Relaxed surfaces of Cu2HfZr (P4mm)

Miller indices refer to the conventional cell with roughly a = 3.3 Å, c = 6.3 Å. A slab's termination, or an adsorbate's site, needn't be the most stable one. Unless it was free, the lattice is the bulk crystal's, which may come from another functional.

A (001) slab (4 Cu, 2 Hf and 2 Zr atoms), relaxed in r2SCAN with the first 4 atoms held:
8
Lattice="3.2746 0 0 0 3.2746 0 0 0 26.4582" pbc="T T F"
Zr 0 0 11.035
Cu 1.637 1.637 12.619
Cu 0 0 13.84
Hf 1.637 1.637 15.355
Cu 0 0 7.533
Hf 1.637 1.637 8.984
Zr 0 0 17.4
Cu 1.637 1.637 18.909

A (110) slab (14 Cu, 7 Hf and 7 Zr atoms), relaxed in r2SCAN:
28
Lattice="4.631 0 0 0 6.3396 0 0 0 28.8931" pbc="T T F"
Zr 0 4.215 7.546
Cu 0 0.656 7.563
Hf 2.316 2.053 7.623
Cu 2.316 5.695 7.579
Hf 0 2.153 9.791
Zr 2.316 4.147 9.797
Cu 0 5.714 9.809
Cu 2.316 0.623 9.868
Cu 0 0.618 12.112
Hf 2.316 2.138 12.147
Zr 0 4.15 12.137
Cu 2.316 5.736 12.137
Cu 2.316 0.621 14.447
Hf 0 2.125 14.447
Zr 2.316 4.166 14.447
Cu 0 5.737 14.447
Hf 2.316 2.138 16.746
Cu 0 0.618 16.781
Zr 0 4.15 16.756
Cu 2.316 5.736 16.756
Cu 2.316 0.623 19.025
Hf 0 2.153 19.102
Zr 2.316 4.147 19.097
Cu 0 5.714 19.085
Cu 0 0.656 21.33
Hf 2.316 2.053 21.27
Zr 0 4.215 21.347
Cu 2.316 5.695 21.314

A (102) slab (14 Cu, 7 Hf and 7 Zr atoms), relaxed in r2SCAN with the first 12 atoms held:
28
Lattice="3.2746 0 0 0 9.115 0 0 0 28.9777" pbc="T T F"
Cu 0 2.485 12.105
Hf 1.637 4.715 12.055
Cu 1.637 0.459 12.367
Zr 0 7.297 12.368
Hf 1.637 2.363 14.333
Cu 0 0.132 14.383
Zr 0 4.944 14.645
Cu 1.637 7.222 14.644
Hf 1.637 0.01 16.61
Cu 0 6.894 16.66
Zr 0 2.591 16.923
Cu 1.637 4.869 16.922
Hf 1.637 0.252 7.604
Cu 0 6.981 7.646
Zr 0 2.874 7.769
Cu 1.637 5.093 7.924
Cu 0 4.812 9.829
Hf 1.637 7.111 9.777
Cu 1.637 2.825 10.025
Zr 0 0.579 10.128
Hf 1.637 6.746 18.853
Cu 0 4.544 18.971
Zr 0 0.198 19.216
Cu 1.637 2.552 19.193
Cu 0 2.291 21.09
Hf 1.637 4.471 21.162
Cu 1.637 0.423 21.387
Zr 0 7.058 21.396

A (101) slab (10 Cu, 5 Hf and 5 Zr atoms), relaxed in r2SCAN with the first 7 atoms held:
20
Lattice="3.2746 0 0 0 7.1353 0 0 0 28.7878" pbc="T T F"
Zr 0 2.186 12.032
Hf 1.637 6.775 12.56
Cu 0 4.677 13.319
Cu 1.637 2.841 14.213
Zr 0 0.683 14.941
Hf 1.637 5.272 15.469
Cu 0 3.175 16.228
Cu 0 0.346 7.808
Cu 1.637 5.784 8.594
Zr 0 3.622 8.988
Hf 1.637 1.159 9.717
Cu 0 6.106 10.472
Cu 1.637 4.287 11.195
Cu 1.637 1.318 17.124
Zr 0 6.29 17.858
Hf 1.637 3.757 18.356
Cu 0 1.674 19.114
Cu 1.637 6.976 19.986
Zr 0 4.768 20.742
Hf 1.637 2.237 21.169
